Relaxed surfaces of TaSb3Zn8Ga4N16 (P1)

Miller indices refer to the conventional cell with roughly a = 6.5 Å, b = 7.7 Å, c = 7.7 Å, alpha = 93.4°, beta = 89.9°, gamma = 90.0°. A slab's termination, or an adsorbate's site, needn't be the most stable one. Unless it was free, the lattice is the bulk crystal's, which may come from another functional.

A (01-1) slab (8 Ga, 32 N, 6 Sb, 2 Ta and 16 Zn atoms), relaxed in r2SCAN with the first 32 atoms held:
64
Lattice="6.577 0 0 -0.0063 10.6621 0 0 0 24.44" pbc="T T F"
N 6.501 0.601 10.291
Sb 3.282 2.662 10.341
N 6.513 5.965 10.326
Sb 3.279 7.991 10.339
Zn 6.57 8.011 10.342
N 3.336 0.665 10.383
Zn -0.002 2.649 10.352
N 3.328 5.993 10.38
N 4.903 3.388 11.235
N 4.896 8.716 11.244
Zn 1.628 0.007 11.283
Ga 4.932 0.004 11.274
N 1.667 3.292 11.332
Zn 1.629 5.338 11.305
Ga 4.924 5.336 11.271
N 1.665 8.623 11.331
N 4.959 0.635 13.108
Zn 4.942 2.683 13.148
N 4.991 5.93 13.114
Zn 4.932 7.981 13.146
N 1.613 0.719 13.194
Ga 1.643 2.665 13.167
N 1.581 6.049 13.227
Ga 1.646 7.995 13.163
N 0.068 3.387 14.045
Zn 3.288 0 14.081
N 3.234 3.292 14.106
Ta -0.003 5.331 14.094
Zn 3.291 5.339 14.082
N 3.233 8.616 14.106
N 0.052 8.661 14.055
Sb 6.565 10.66 14.098
N 4.914 5.97 7.415
N 4.989 0.639 7.557
N 1.58 0.763 7.594
N 1.611 6.053 7.556
Zn 4.929 2.524 7.733
Zn 4.91 7.853 7.713
Ga 1.621 2.571 7.775
Ga 1.605 7.863 7.793
Zn 3.288 0.034 8.321
N 0.024 3.385 8.32
Zn 3.295 5.351 8.32
N 0.015 8.699 8.314
Ta 6.557 0.02 8.381
N 3.233 3.319 8.427
Sb 6.512 5.392 8.361
N 3.213 8.658 8.417
N 6.502 0.669 16.012
N 6.489 5.965 15.982
N 3.294 0.714 16.108
Sb 3.217 2.723 16.075
Zn 6.57 2.698 16.133
N 3.291 6.047 16.109
Zn 6.571 7.999 16.124
Sb 3.216 8.054 16.075
Ga 4.891 5.218 16.633
Ga 4.885 10.553 16.64
Zn 1.603 5.195 16.71
Zn 1.606 10.524 16.729
N 4.882 3.405 16.882
N 4.89 8.741 16.863
N 1.622 3.312 17.017
N 1.616 8.641 17.011

A (11-1) slab (12 Ga, 48 N, 9 Sb, 3 Ta and 24 Zn atoms), relaxed in r2SCAN with the first 32 atoms held:
96
Lattice="10.1824 0 0 -4.6073 9.0884 0 0 0 27.0921" pbc="T T F"
N 1.597 1.423 11.739
N 4.382 5.961 11.737
Zn 3.261 4.247 11.757
Zn -4.127 8.796 11.752
N 8.711 0.161 12.103
Zn 0.298 2.966 12.118
N 1.315 4.748 12.131
Zn 3.065 7.484 12.124
Zn 5.928 2.607 12.835
N 6.998 4.352 12.899
Zn -1.458 7.146 12.855
N -0.396 8.895 12.899
Sb 2.947 1.322 13.2
Sb 5.734 5.869 13.199
N 3.98 3.032 13.267
N -3.412 7.578 13.26
Sb 8.553 1.007 13.905
N -0.649 2.75 13.913
Ta 1.151 5.553 13.906
N 2.094 7.255 13.914
N 6.627 1.342 14.275
Ga -1.826 4.254 14.276
N -0.731 5.865 14.281
Ga 0.967 8.794 14.275
N 2.016 1.043 14.935
N 4.813 5.585 14.939
Ga 3.79 3.924 14.982
Ga -3.604 8.467 14.977
N 1.917 4.375 15.26
Zn 3.599 7.158 15.347
N 4.697 8.884 15.296
Zn 0.832 2.638 15.355
N -1.563 3.339 7.442
N 1.229 7.895 7.449
Zn 7.47 1.842 7.722
Zn 0.067 6.392 7.675
N -1.849 6.63 7.808
Zn 4.805 0.34 8.024
N 5.58 2.089 7.98
Zn 7.579 4.874 8.007
N 1.045 1.712 8.629
N 3.836 6.248 8.644
Sb -0.198 3.22 8.834
Sb 2.592 7.754 8.842
Zn -0.035 0.147 8.872
Zn 2.75 4.683 8.887
N 8.212 0.4 8.978
N 0.811 4.96 8.958
N 3.581 0.142 9.632
Ta 5.376 2.965 9.621
N 6.359 4.663 9.618
Sb -2 7.481 9.554
Ga 2.405 1.645 9.928
Ga 5.216 6.184 9.927
N 3.47 3.247 10.02
N -3.918 7.808 10.014
Ga 8.011 1.347 10.693
N -1.101 2.977 10.672
Ga 0.612 5.891 10.682
N 1.677 7.521 10.668
Zn 5.1 0.019 11.024
N 6.154 1.778 11.024
Zn 7.873 4.55 11.017
N -1.256 6.304 11.043
Zn 6.393 2.333 15.984
Zn -1.005 6.872 15.984
N 7.54 4.03 16.061
N 0.146 8.569 16.059
Zn 3.456 1.015 16.343
Zn 6.258 5.576 16.342
N 4.465 2.796 16.438
N -2.932 7.375 16.468
Zn 9.096 0.646 17.135
Zn 1.686 5.2 17.105
N -0.068 2.394 17.213
N 2.718 6.941 17.205
Sb -1.302 3.923 17.526
Sb 1.49 8.473 17.524
N 7.161 1.07 17.579
N -0.243 5.609 17.571
N 2.443 0.804 18.278
Ga 1.474 2.396 18.254
Sb 4.235 3.62 18.264
N 5.252 5.342 18.304
Ga 4.248 6.916 18.258
Ta -3.136 8.179 18.255
N 5.185 8.461 18.543
N 2.335 3.986 18.584
Ga 6.799 2.201 19.034
Ga -0.582 6.746 19.025
N 7.936 3.643 19.249
N 0.55 8.192 19.251
Zn 4.094 0.732 19.375
Zn 6.897 5.279 19.396
N -2.355 6.947 19.53
N 5.037 2.395 19.61

A (21-1) slab (16 Ga, 64 N, 12 Sb, 4 Ta and 32 Zn atoms), relaxed in r2SCAN with the first 48 atoms held:
128
Lattice="10.6621 0 0 0.0098 13.0932 0 0 0 26.2747" pbc="T T F"
Zn 5.329 2.477 12.131
Zn 10.66 2.494 12.117
N 2.048 5.755 12.085
Zn 5.34 5.803 12.117
N 7.386 5.756 12.087
Zn 10.663 5.805 12.123
N 1.953 9.076 12.083
Ga 5.337 9.056 12.125
N 7.287 9.067 12.084
Ga 10.667 9.056 12.12
Sb 0.016 12.332 12.121
Ta 5.344 12.338 12.124
N 2.044 2.473 12.177
N 7.375 2.472 12.176
N 2.014 12.401 12.153
N 7.289 12.416 12.16
N 4.741 10.696 12.987
N 10.039 10.672 13.018
N 4.617 0.792 13.057
N 9.947 0.834 13.065
Ga 2.672 0.88 13.082
Ga 8.002 0.874 13.079
Sb 2.677 4.142 13.073
N 4.675 4.131 13.134
Sb 8.006 4.14 13.074
N 10.003 4.131 13.141
Zn 2.658 7.442 13.078
Zn 8.022 7.44 13.072
N 4.706 7.485 13.072
N 10.073 7.497 13.105
Zn 2.693 10.681 13.083
Zn 7.993 10.688 13.077
N 2.052 0.864 14.929
N 7.376 0.863 14.927
N 1.953 4.174 14.926
N 7.281 4.184 14.925
Zn 0.006 0.911 14.959
Zn 5.329 0.913 14.965
Ga 0.003 4.163 14.968
Ga 5.333 4.164 14.962
Ta 0.01 7.446 14.966
Sb 5.344 7.44 14.963
N 1.955 7.524 15.002
N 7.343 7.509 14.995
N 2.051 10.673 15.019
Zn 5.336 10.695 14.959
N 7.382 10.674 15.019
Zn 10.667 10.678 14.974
N 2.259 0.655 7.075
N 2.195 0.703 8.167
Sb 5.343 4.185 8.84
N 2.054 10.649 9.243
N 7.337 10.568 9.166
Ta 10.598 4.1 9.257
N 7.306 4.245 9.259
N 1.989 7.321 9.343
N 7.333 7.334 9.349
N 7.529 0.846 9.372
Ga 9.41 0.866 9.483
N 1.778 4.15 9.482
Zn 5.461 10.625 9.506
Zn 0.152 10.662 9.503
Ga 5.684 0.902 9.573
Zn 0.096 7.332 9.64
Zn 5.425 7.297 9.646
N 4.771 2.477 10.037
N 9.998 2.517 10.137
N 4.596 5.613 10.17
N 9.926 5.633 10.175
Ga 2.674 5.762 10.198
Ga 7.928 5.751 10.189
Sb 2.618 8.994 10.165
Sb 7.952 8.999 10.159
Zn 7.858 12.068 10.243
N 9.982 12.317 10.206
N 4.781 12.412 10.195
Zn 2.855 2.744 10.338
Zn 7.785 2.706 10.258
N 4.626 9.003 10.276
N 9.971 9.022 10.257
Zn 2.811 12.041 10.34
N 10.021 5.788 15.741
N 9.926 9.012 15.787
Zn 2.705 2.541 15.878
Zn 8.024 2.541 15.872
N 4.749 2.606 15.934
N 10.062 2.597 15.911
N 4.701 5.788 15.873
Zn 8.016 5.846 15.928
N 4.632 9.014 15.943
Sb 2.699 12.329 15.909
N 4.692 12.346 15.946
Sb 8.038 12.335 15.905
N 10.031 12.348 15.947
Zn 2.635 5.872 15.958
Ga 2.663 9.039 16
Ga 8.008 9.057 15.95
Zn 5.534 5.587 17.694
Zn 10.583 5.699 17.677
Zn 10.579 9.346 17.698
Ta 5.327 2.554 17.835
N 1.962 9.039 17.799
N 7.452 8.976 17.813
Zn 5.53 9.422 17.752
N 1.963 12.379 17.776
N 7.264 12.397 17.764
Sb 10.658 2.534 17.86
N 2.002 2.648 17.887
N 7.298 2.633 17.872
N 1.964 5.875 17.884
N 7.451 5.893 17.942
Ga 5.301 12.334 17.901
Ga 10.666 12.348 17.911
Ga 8.153 4.221 18.408
Ga 2.776 4.304 18.407
Zn 2.788 0.921 18.46
Zn 8.13 0.918 18.464
N 10.213 7.476 18.524
Zn 2.85 10.64 18.502
Zn 8.137 10.732 18.516
N 4.693 0.94 18.574
N 4.599 4.159 18.64
N 10.033 0.893 18.691
N 9.957 4.152 18.726
N 4.706 10.785 18.745
N 9.992 10.833 18.722
Sb 1.605 7.517 19.117
Sb 8.221 7.524 19.092

A (1-11) slab (12 Ga, 48 N, 9 Sb, 3 Ta and 24 Zn atoms), relaxed in r2SCAN with the first 32 atoms held:
96
Lattice="10.179 0 0 4.596 9.0835 0 0 0 27.115" pbc="T T F"
N 12.862 8.643 11.741
Zn 7.148 1.274 11.767
N 5.521 4.091 11.758
Zn 4.366 5.786 11.761
N 5.199 0.794 12.108
Zn 4.181 2.57 12.117
N 12.587 5.335 12.106
Zn 11.554 7.102 12.104
N 0.688 1.158 12.908
Zn 9.783 2.895 12.867
N 8.068 5.653 12.926
Zn 7.013 7.412 12.864
Ta 6.816 4.179 13.216
Sb 14.206 8.72 13.209
N 7.816 2.511 13.299
N 5.057 7.007 13.282
N 3.234 2.759 13.914
Sb 12.425 4.496 13.911
N 10.629 7.301 13.913
Sb 9.635 9.037 13.912
Ga 2.055 1.258 14.279
N 10.501 4.165 14.292
Ga 9.447 5.803 14.279
N 7.709 8.702 14.283
N 5.899 4.457 14.907
N 13.286 9 14.95
Ga 7.666 1.571 14.991
Ga 4.873 6.111 14.998
N 5.789 1.151 15.318
N 2.999 5.687 15.319
Zn 4.693 2.881 15.374
Zn 12.089 7.419 15.371
N 2.319 2.179 7.444
N 9.735 6.75 7.578
Zn 11.336 3.673 7.7
Zn 8.543 8.222 7.696
N 9.417 3.425 7.81
N 6.629 7.965 7.813
Zn 1.287 0.639 7.996
Zn 8.685 5.189 8.005
N 4.917 3.807 8.636
N 12.267 8.307 8.706
Sb 3.674 2.301 8.845
Zn 6.618 0.804 8.891
Zn 3.812 5.358 8.897
Ta 11.079 6.81 8.904
N 4.68 0.562 8.984
N 12.054 5.089 9.006
N 10.263 0.836 9.631
Sb 9.266 2.572 9.557
N 7.461 5.37 9.626
Sb 6.475 7.109 9.557
Ga 6.288 3.871 9.925
Ga 13.687 8.422 9.933
N 7.346 2.247 10.017
N 4.557 6.792 10.024
N 2.776 2.52 10.686
Ga 11.88 4.135 10.704
N 10.147 7.074 10.661
Ga 9.08 8.692 10.702
Zn 1.576 0.948 11.039
Zn 8.953 5.495 11.038
N 10.007 3.737 11.059
N 7.217 8.273 11.059
Zn 10.275 3.154 15.993
Zn 7.472 7.72 15.997
N 1.288 1.48 16.094
N 8.628 6.029 16.067
Zn 7.336 4.486 16.329
N 8.344 2.7 16.446
N 5.546 7.247 16.448
Zn 14.733 9.04 16.351
Zn 5.539 0.299 17.147
Zn 2.779 4.828 17.145
N 3.802 3.087 17.232
N 11.189 7.652 17.23
Ta 2.589 1.578 17.535
Sb 9.965 6.113 17.536
N 11.023 4.425 17.599
N 8.188 8.993 17.614
N 9.134 0.154 18.301
Sb 8.111 1.874 18.272
Ga 5.348 3.132 18.254
N 6.355 4.704 18.297
Sb 5.326 6.419 18.275
Ga 12.729 7.658 18.271
N 6.207 1.54 18.593
N 3.423 6.073 18.6
Ga 10.67 3.288 19.049
Ga 7.89 7.822 19.045
N 1.625 1.841 19.181
N 9.032 6.387 19.267
Zn 0.604 0.206 19.394
Zn 7.985 4.756 19.419
N 8.914 3.084 19.631
N 6.132 7.623 19.637

A (2-11) slab (16 Ga, 64 N, 12 Sb, 4 Ta and 32 Zn atoms), relaxed in r2SCAN with the first 48 atoms held:
128
Lattice="10.6621 0 0 0.002 13.0832 0 0 0 26.26" pbc="T T F"
N 4.619 5.67 12.015
N 4.703 9.004 12.048
Sb 2.674 2.422 12.088
N 4.671 2.359 12.113
Sb 8.007 2.424 12.089
N 10.005 2.365 12.11
Ga 2.674 5.692 12.103
Ga 8.004 5.692 12.096
N 9.949 5.684 12.055
Zn 2.657 8.961 12.09
Zn 8.019 8.952 12.087
N 10.067 9.043 12.053
Zn 2.656 12.244 12.115
Zn 8.02 12.249 12.11
N 4.704 12.271 12.149
N 10.071 12.248 12.176
Ga 0.001 0.792 13.043
N 1.949 0.835 13.042
Ga 5.333 0.788 13.045
N 7.283 0.829 13.034
N 2.054 4.079 13.003
N 7.378 4.08 13.001
N 2.046 7.267 13.04
Zn 5.331 7.308 13.021
N 7.377 7.266 13.038
Zn 10.662 7.329 13.028
Sb 5.342 10.606 13.046
Zn 0.008 4.076 13.059
Zn 5.331 4.072 13.064
Ta 0.009 10.606 13.053
N 1.953 10.614 13.138
N 7.341 10.611 13.122
Zn 2.689 0.76 14.931
Zn 7.989 0.769 14.935
N 10.035 0.812 14.892
N 4.737 0.85 14.897
Sb 2.679 7.315 14.933
Sb 8.008 7.313 14.932
Ga 2.676 10.583 14.94
N 4.621 10.575 14.9
Ga 8.008 10.582 14.948
N 9.953 10.561 14.859
Zn 2.69 4.057 14.954
N 4.741 4.056 15.021
Zn 7.988 4.052 14.959
N 10.036 4.079 14.993
N 10.005 7.25 14.957
N 4.677 7.256 14.954
N 10.118 0.909 7.149
N 10.149 0.945 8.243
Sb 2.62 10.558 8.899
Sb 7.966 10.637 8.945
N 10.057 4.101 9.199
N 4.644 4.256 9.205
N 4.897 0.835 9.344
N 9.972 7.408 9.293
N 4.663 7.36 9.405
N 4.538 10.498 9.365
N 9.909 10.6 9.411
Ga 3.068 0.729 9.548
Ga 6.796 0.763 9.52
Zn 2.78 4.133 9.458
Zn 8.16 4.105 9.479
Zn 2.768 7.436 9.638
Zn 8.072 7.441 9.62
N 2.101 2.334 10.137
Sb 10.605 5.759 10.124
Ga 5.332 8.983 10.13
Ga 10.636 8.995 10.116
N 2.097 12.293 10.071
N 7.324 2.448 10.185
Zn 5.213 2.698 10.163
Ta 5.328 5.748 10.153
N 1.907 9.088 10.185
N 7.264 9.105 10.179
Zn 5.232 12.025 10.227
N 7.354 12.214 10.17
Zn 0.126 2.69 10.271
N 1.948 5.731 10.268
N 7.318 5.715 10.261
Zn 0.159 12.004 10.302
N 7.27 5.724 15.835
N 7.366 8.974 15.81
Zn 0.026 12.209 15.807
Zn 5.355 12.232 15.817
Sb 0.036 2.419 15.878
Ta 5.344 2.419 15.886
Ga 0.023 5.69 15.888
N 1.97 5.745 15.926
Ga 5.334 5.7 15.888
Zn 0.006 8.92 15.86
Zn 5.339 8.923 15.869
N 2.047 8.961 15.872
N 7.399 12.15 15.902
N 2.066 12.151 15.899
N 2.029 2.407 15.963
N 7.273 2.41 15.976
N 4.604 2.376 17.719
Zn 2.843 5.329 17.727
Zn 7.882 5.339 17.675
N 10.008 5.766 17.742
Zn 7.905 9.095 17.703
Zn 2.872 9.154 17.663
N 9.937 2.391 17.751
N 4.784 5.767 17.77
Sb 2.641 12.244 17.838
Sb 7.989 12.241 17.837
Ga 2.644 2.443 17.927
Ga 7.98 2.429 17.922
N 4.793 8.863 17.916
N 10.033 8.859 17.909
N 4.644 12.142 17.861
N 9.998 12.12 17.853
Zn 5.475 0.781 18.446
Ga 0.141 10.502 18.365
Ga 5.471 10.547 18.398
Zn 0.122 0.771 18.462
Zn 0.185 4.047 18.496
Zn 5.531 4.004 18.486
N 2.024 0.786 18.712
N 7.378 0.779 18.711
N 7.583 7.3 18.697
N 1.958 10.556 18.662
N 7.28 10.624 18.723
N 7.385 3.939 18.829
N 2.034 4.002 18.775
Ta 9.489 7.239 18.784
Sb 5.473 7.215 19.036
